Relaxed surfaces of NaRhSi2O6 (C2/c)

Miller indices refer to the conventional cell with roughly a = 9.7 Å, b = 8.8 Å, c = 5.3 Å, beta = 107.3°. A slab's termination, or an adsorbate's site, needn't be the most stable one. Unless it was free, the lattice is the bulk crystal's, which may come from another functional.

A (110) slab with C added as an adsorbate (1 C, 4 Na, 24 O, 4 Rh and 8 Si atoms), relaxed in RPBE with the first 31 atoms held:
41
Lattice="5.4184 0 0 1.5303 6.5012 0 0 0 29.2849" pbc="T T F"
O 1.859 6.324 6.347
Na 0.801 1.882 7.095
Si 1.879 5.328 7.565
O 3.197 4.302 7.731
O 5.935 4.329 7.693
Si 4.573 4.076 8.615
O 1.945 6.316 8.958
O 4.713 2.515 9.07
Rh 4.062 0.654 9.625
O 4.624 5.243 9.87
O 2.265 1.325 10.347
Rh 2.873 5.965 10.73
O 2.082 4.068 10.84
O 4.976 0.265 11.423
Si 2.3 2.592 11.433
Na 5.538 4.637 12.006
O 3.725 2.485 12.294
O 0.991 2.333 12.45
Si 5.008 1.469 12.626
O 3.687 5.907 12.683
O 4.792 0.887 14.102
Si 3.471 5.326 14.158
O 2.07 4.461 14.335
O 4.754 4.309 14.491
Na 2.941 2.158 14.779
O 1.972 0.028 15.362
Si 6.179 4.203 15.352
O 0.978 2.726 15.945
Rh 5.606 0.83 16.055
O 6.213 5.469 16.438
O 3.855 1.551 16.915
O 3.913 4.198 17.549
Rh 4.517 6.181 17.484
O 1.097 0.449 17.843
Si 3.99 2.711 18.119
Na 1.613 4.84 18.61
Si 1.327 1.544 19.026
O 2.537 2.646 19.008
O 5.304 2.352 19.178
C 4.674 6.182 19.414
O 2.2 0.336 20.08

A (110) slab with C added as an adsorbate (1 C, 4 Na, 24 O, 4 Rh and 8 Si atoms), relaxed in RPBE with the first 31 atoms held:
41
Lattice="5.4184 0 0 1.5303 6.5012 0 0 0 29.2849" pbc="T T F"
O 1.859 6.324 6.347
Na 0.801 1.882 7.095
Si 1.879 5.328 7.565
O 3.197 4.302 7.731
O 5.935 4.329 7.693
Si 4.573 4.076 8.615
O 1.945 6.316 8.958
O 4.713 2.515 9.07
Rh 4.062 0.654 9.625
O 4.624 5.243 9.87
O 2.265 1.325 10.347
Rh 2.873 5.965 10.73
O 2.082 4.068 10.84
O 4.976 0.265 11.423
Si 2.3 2.592 11.433
Na 5.538 4.637 12.006
O 3.725 2.485 12.294
O 0.991 2.333 12.45
Si 5.008 1.469 12.626
O 3.687 5.907 12.683
O 4.792 0.887 14.102
Si 3.471 5.326 14.158
O 2.07 4.461 14.335
O 4.754 4.309 14.491
Na 2.941 2.158 14.779
O 1.972 0.028 15.362
Si 6.179 4.203 15.352
O 0.978 2.726 15.945
Rh 5.606 0.83 16.055
O 6.213 5.469 16.438
O 3.855 1.551 16.915
O 3.716 4.253 17.44
Rh 4.535 6.146 17.441
O 1.12 0.531 17.838
Si 3.883 2.774 18.104
O 5.248 2.584 19.027
C 5.011 6.102 19.042
O 2.514 2.597 19.05
Si 1.169 1.581 19.189
Na 2.113 5.029 19.774
O 1.227 0.608 20.438

A (110) slab (4 Na, 24 O, 4 Rh and 8 Si atoms), relaxed in RPBE with the first 31 atoms held:
40
Lattice="5.4184 0 0 1.5303 6.5012 0 0 0 29.2849" pbc="T T F"
O 1.859 6.324 6.347
Na 0.801 1.882 7.095
Si 1.879 5.328 7.565
O 3.197 4.302 7.731
O 5.935 4.329 7.693
Si 4.573 4.076 8.615
O 1.945 6.316 8.958
O 4.713 2.515 9.07
Rh 4.062 0.654 9.625
O 4.624 5.243 9.87
O 2.265 1.325 10.347
Rh 2.873 5.965 10.73
O 2.082 4.068 10.84
O 4.976 0.265 11.423
Si 2.3 2.592 11.433
Na 5.538 4.637 12.006
O 3.725 2.485 12.294
O 0.991 2.333 12.45
Si 5.008 1.469 12.626
O 3.687 5.907 12.683
O 4.792 0.887 14.102
Si 3.471 5.326 14.158
O 2.07 4.461 14.335
O 4.754 4.309 14.491
Na 2.941 2.158 14.779
O 1.972 0.028 15.362
Si 6.179 4.203 15.352
O 0.978 2.726 15.945
Rh 5.606 0.83 16.055
O 6.213 5.469 16.438
O 3.855 1.551 16.915
Rh 4.416 6.138 17.162
O 3.784 4.279 17.731
O 1.112 0.47 17.827
Si 3.907 2.713 18.175
O 2.532 2.471 19.08
O 5.272 2.47 19.068
Si 1.184 1.458 19.219
Na 2.277 4.908 19.719
O 1.232 0.464 20.439
